Relaxed structures: R-3m BaTiF6(11-20) on R-3m SrNiF6(10-10)

3 cells of BaTiF6(11-20) on 2 of SrNiF6(10-10), with [0001] along [1-210]; the film is strained by +3.8% and −1.9% in the plane and −0.8% along its normal. The learned potential PET-MAD placed the film on the substrate, for up to three pairs of terminations. DFT then relaxed up to 6 Å on each side of the interface, with the rest of the substrate held and the rest of the film rigid, and the same atoms of each slab alone.

The interface (15 Ba, 198 F, 18 Ni, 18 Sr and 15 Ti atoms), relaxed in r2SCAN+rVV10:
264
Lattice="0 7.0419 0 -13.2033 0 0 0 0 51.2" pbc="T T F"
F -8.889 7.032 6.811
F -2.288 7.032 6.811
F -6.677 1.197 7.455
F -0.075 1.197 7.455
F -6.668 5.846 7.468
F -0.066 5.846 7.468
Ni -7.754 0 8.165
Ni -1.152 0 8.165
Sr -11.08 0 8.406
Sr -4.478 0 8.406
F -8.814 1.268 8.885
F -2.213 1.268 8.885
F -6.665 3.511 8.89
F -0.064 3.511 8.89
F -8.81 5.772 8.891
F -2.208 5.772 8.891
F -11.081 2.315 9.432
F -4.479 2.315 9.432
F -11.085 4.729 9.427
F -4.483 4.729 9.427
F -6.694 0.005 9.62
F -0.092 0.005 9.62
Ni -12.121 3.522 10.221
Ni -5.519 3.522 10.221
Sr -8.774 3.521 10.317
Sr -2.172 3.521 10.317
F -10.989 7.038 10.942
F -4.387 7.038 10.942
F -13.134 2.296 11.002
F -6.532 2.296 11.002
F -13.135 4.75 10.997
F -6.533 4.75 10.997
F -8.847 1.223 11.619
F -2.245 1.223 11.619
F -10.978 3.526 11.601
F -4.377 3.526 11.601
F -8.844 5.82 11.623
F -2.242 5.82 11.623
Sr -6.615 0 12.326
Sr -0.014 0 12.326
Ni -9.906 0 12.351
Ni -3.305 0 12.351
F -8.775 3.521 12.961
F -2.174 3.521 12.961
F -10.976 1.227 13.054
F -4.374 1.227 13.054
F -10.976 5.815 13.054
F -4.374 5.815 13.054
F -6.629 2.294 13.67
F -0.027 2.294 13.67
F -6.629 4.748 13.67
F -0.027 4.748 13.67
F -8.829 0 13.763
F -2.227 0 13.763
Sr -11.003 3.521 14.379
Ni -7.702 3.521 14.379
Sr -4.401 3.521 14.379
Ni -1.1 3.521 14.379
F -13.176 0 14.994
F -6.575 0 14.994
F -8.775 2.294 15.087
F -2.174 2.294 15.087
F -8.775 4.748 15.087
F -2.174 4.748 15.087
F -11.03 1.227 15.703
F -4.428 1.227 15.703
F -11.03 5.815 15.703
F -4.428 5.815 15.703
F -6.629 3.521 15.796
F -0.027 3.521 15.796
Ni -12.103 0 16.411
Sr -8.802 0 16.411
Ni -5.501 0 16.411
Sr -2.2 0 16.411
F -10.976 3.521 17.027
F -4.374 3.521 17.027
F -13.176 1.227 17.12
F -6.575 1.227 17.12
F -13.176 5.815 17.12
F -6.575 5.815 17.12
F -8.829 2.294 17.736
F -2.227 2.294 17.736
F -8.829 4.748 17.736
F -2.227 4.748 17.736
F -11.03 0 17.828
F -4.428 0 17.828
Ni -9.902 3.521 18.444
Sr -6.602 3.521 18.444
Ni -3.301 3.521 18.444
Sr 0 3.521 18.444
F -8.775 0 19.06
F -2.174 0 19.06
F -10.976 2.294 19.153
F -4.374 2.294 19.153
F -10.976 4.748 19.153
F -4.374 4.748 19.153
F -6.629 1.227 19.768
F -0.027 1.227 19.768
F -6.629 5.815 19.768
F -0.027 5.815 19.768
F -8.831 3.538 19.855
F -2.237 3.509 19.859
Sr -10.999 0.016 20.49
Ni -7.699 0.002 20.465
Sr -4.394 7.02 20.512
Ni -1.097 7.041 20.473
F -8.77 1.254 21.103
F -2.162 1.204 21.224
F -0.04 3.471 21.213
F -6.609 3.552 21.228
F -8.771 5.841 21.204
F -2.162 5.799 21.151
F -4.451 2.303 21.719
F -11.081 4.707 21.688
F -0.023 0.034 21.884
F -11.082 2.283 21.914
F -6.62 7.001 21.883
F -4.454 4.751 21.959
Sr -8.83 3.527 22.469
Sr -2.219 3.513 22.539
Ni -5.47 3.435 22.608
Ni -12.098 3.581 22.584
F -10.907 6.876 23.066
F -4.286 0.186 23.264
F -6.499 2.173 23.298
F -13.125 4.841 23.289
F -8.744 1.165 23.545
F -13.151 2.431 23.458
F -6.529 4.578 23.477
F -2.151 5.889 23.713
F -4.334 3.272 23.929
F -10.946 3.742 23.895
F -8.78 5.723 23.99
F -2.183 1.285 24.23
Ni -9.82 0.088 24.462
Sr -13.077 0.154 24.461
Sr -6.508 6.84 24.474
Ni -3.233 6.917 24.673
F -10.854 1.437 24.878
F -4.261 5.559 25.046
F -10.933 6.107 25.391
F -4.363 0.849 25.663
F -8.657 0.38 25.77
F -2.12 6.572 26.015
F -0.194 1.016 26.892
F -4.759 3.382 26.989
F -1.525 3.429 26.995
F -6.135 5.839 26.962
F -9.06 5.449 27.299
F -10.593 1.011 27.401
Ti -0.868 2.204 28.196
F -12.527 3.252 28.248
Ti -5.413 4.587 28.187
F -3.874 5.674 28.239
F -2.418 1.144 28.284
F -6.938 3.486 28.254
F -8.192 0.807 28.353
F -11.331 5.743 28.415
Ti -9.746 6.768 28.395
Ba -5.253 1.06 28.455
Ba -9.75 3.245 28.548
Ba -1.002 5.722 28.472
F -0.12 1.06 29.509
F -4.631 3.498 29.544
F -1.6 3.285 29.569
F -6.126 5.679 29.558
F -10.373 0.809 29.844
F -9.039 5.679 29.779
F -2.394 5.724 30.743
F -3.877 0.956 30.757
F -6.735 1.057 30.758
F -8.288 3.265 30.769
F -11.201 3.362 30.763
F -12.748 5.614 30.781
F -1.623 0.913 31.993
Ba -11.918 0.972 32.003
F -6.014 3.281 32.028
Ba -3.129 3.339 31.971
F -10.458 5.61 32.043
Ba -7.53 5.682 31.988
F -4.621 5.751 32.02
F -8.989 1.033 32.084
Ti -7.512 2.158 32.063
F -0.238 3.377 32.053
Ti -11.945 4.499 32.06
Ti -3.125 6.856 32.062
F -3.863 0.932 33.345
F -6.772 1.042 33.344
F -8.264 3.28 33.345
F -11.173 3.389 33.344
F -12.665 5.627 33.345
F -2.371 5.736 33.344
F -10.467 0.929 34.382
F -0.178 1.039 34.381
F -1.665 3.276 34.382
F -4.579 3.386 34.381
F -6.066 5.624 34.382
F -8.98 5.733 34.381
F -8.245 0.955 35.683
Ba -5.318 0.985 35.684
F -2.395 1.013 35.689
Ti -0.919 2.159 35.685
F -12.646 3.303 35.683
Ba -9.719 3.332 35.684
F -6.796 3.36 35.689
Ti -5.32 4.506 35.685
F -3.843 5.65 35.683
F -11.197 5.707 35.689
Ba -0.916 5.68 35.684
Ti -9.721 6.854 35.685
F -10.465 0.932 36.988
F -0.17 1.042 36.986
F -1.663 3.28 36.988
F -4.571 3.389 36.986
F -6.064 5.627 36.988
F -8.972 5.736 36.986
F -3.865 0.929 38.025
F -6.779 1.039 38.024
F -8.266 3.276 38.025
F -11.181 3.386 38.024
F -12.668 5.624 38.025
F -2.378 5.733 38.024
Ba -11.919 0.985 39.327
F -8.997 1.013 39.332
F -1.643 0.955 39.326
Ti -7.521 2.159 39.328
F -6.044 3.303 39.326
Ba -3.117 3.332 39.327
F -0.195 3.36 39.332
Ti -11.922 4.506 39.328
F -10.445 5.65 39.326
Ba -7.518 5.68 39.327
F -4.596 5.707 39.332
Ti -3.12 6.854 39.328
F -3.901 0.923 40.605
F -6.737 1.052 40.606
F -8.302 3.271 40.605
F -11.138 3.399 40.606
F -12.703 5.618 40.605
F -2.336 5.746 40.606
F -10.434 0.918 41.717
F -0.208 1.044 41.72
F -1.632 3.265 41.717
F -4.609 3.392 41.72
F -6.033 5.613 41.717
F -9.01 5.739 41.72
Ba -5.319 0.98 42.879
Ba -9.72 3.327 42.879
Ba -0.918 5.675 42.879
F -8.138 0.837 43.06
F -2.51 1.129 43.062
Ti -0.922 2.156 43.094
F -12.539 3.184 43.06
F -6.911 3.476 43.062
Ti -5.323 4.503 43.094
F -3.737 5.532 43.06
F -11.312 5.823 43.062
Ti -9.724 6.851 43.094
F -0.305 0.91 44.293
F -10.342 1.059 44.289
F -4.706 3.258 44.293
F -1.54 3.406 44.289
F -9.107 5.605 44.293
F -5.941 5.754 44.289

The strained slab of R-3m BaTiF6(11-20) alone (15 Ba, 90 F and 15 Ti atoms), relaxed in r2SCAN+rVV10:
120
Lattice="0 7.0419 0 -13.2033 0 0 0 0 30.72" pbc="T T F"
F -0.264 0.875 6.758
F -10.306 1.046 6.765
F -4.667 3.222 6.757
F -1.503 3.39 6.764
F -9.068 5.574 6.757
F -5.899 5.741 6.762
Ti -0.878 2.133 7.945
Ti -5.278 4.481 7.944
Ti -9.68 6.83 7.945
F -8.093 0.817 7.982
F -2.465 1.106 7.997
F -12.495 3.162 7.984
F -6.868 3.459 7.994
F -3.688 5.504 7.983
F -11.266 5.803 7.998
Ba -5.279 0.961 8.201
Ba -9.679 3.309 8.202
Ba -0.877 5.653 8.202
F -10.384 0.898 9.329
F -0.159 1.024 9.321
F -1.584 3.242 9.328
F -4.564 3.37 9.321
F -5.982 5.592 9.326
F -8.96 5.721 9.32
F -3.85 0.906 10.46
F -6.717 1.015 10.455
F -8.25 3.255 10.46
F -11.117 3.363 10.455
F -12.652 5.601 10.461
F -2.316 5.709 10.456
F -1.587 0.904 11.721
Ba -11.878 0.961 11.665
F -8.97 1.019 11.733
F -5.987 3.251 11.721
Ba -3.076 3.308 11.666
F -0.168 3.365 11.732
F -10.388 5.599 11.721
Ba -7.477 5.656 11.666
F -4.569 5.712 11.733
Ti -7.479 2.135 11.761
Ti -11.88 4.483 11.761
Ti -3.078 6.83 11.761
F -3.82 0.909 13.041
F -6.729 1.018 13.04
F -8.221 3.256 13.041
F -11.13 3.365 13.04
F -12.622 5.604 13.041
F -2.328 5.713 13.04
F -10.424 0.906 14.078
F -0.135 1.015 14.077
F -1.622 3.253 14.078
F -4.536 3.363 14.077
F -6.023 5.6 14.078
F -8.937 5.71 14.077
F -8.202 0.932 15.379
Ba -5.275 0.962 15.38
F -2.352 0.989 15.385
Ti -0.876 2.136 15.381
F -12.603 3.279 15.379
Ba -9.676 3.309 15.38
F -6.754 3.337 15.385
Ti -5.277 4.483 15.381
F -3.801 5.627 15.379
F -11.155 5.684 15.385
Ba -0.874 5.656 15.38
Ti -9.678 6.83 15.381
F -10.422 0.909 16.684
F -0.128 1.018 16.683
F -1.62 3.256 16.684
F -4.529 3.365 16.683
F -6.021 5.604 16.684
F -8.93 5.713 16.683
F -3.822 0.906 17.721
F -6.737 1.015 17.72
F -8.224 3.253 17.721
F -11.138 3.363 17.72
F -12.625 5.6 17.721
F -2.336 5.71 17.72
F -1.6 0.932 19.022
Ba -11.876 0.962 19.023
F -8.954 0.989 19.028
Ti -7.478 2.136 19.024
F -6.001 3.279 19.022
Ba -3.074 3.309 19.023
F -0.152 3.337 19.028
Ti -11.879 4.483 19.024
F -10.402 5.627 19.022
Ba -7.475 5.656 19.023
F -4.553 5.684 19.028
Ti -3.077 6.83 19.024
F -3.858 0.9 20.302
F -6.694 1.028 20.303
F -8.259 3.247 20.302
F -11.095 3.376 20.303
F -12.661 5.595 20.302
F -2.293 5.723 20.303
F -10.391 0.894 21.413
F -0.165 1.021 21.416
F -1.589 3.242 21.413
F -4.566 3.368 21.416
F -5.99 5.589 21.413
F -8.967 5.716 21.416
Ba -5.277 0.957 22.575
Ba -9.678 3.304 22.575
Ba -0.875 5.651 22.575
F -8.095 0.814 22.756
F -2.467 1.105 22.758
Ti -0.879 2.133 22.79
F -12.496 3.161 22.756
F -6.868 3.453 22.758
Ti -5.28 4.48 22.79
F -3.694 5.508 22.756
F -11.269 5.8 22.758
Ti -9.681 6.827 22.79
F -0.262 0.887 23.989
F -10.299 1.036 23.985
F -4.663 3.234 23.989
F -1.497 3.383 23.985
F -9.064 5.582 23.989
F -5.898 5.73 23.985
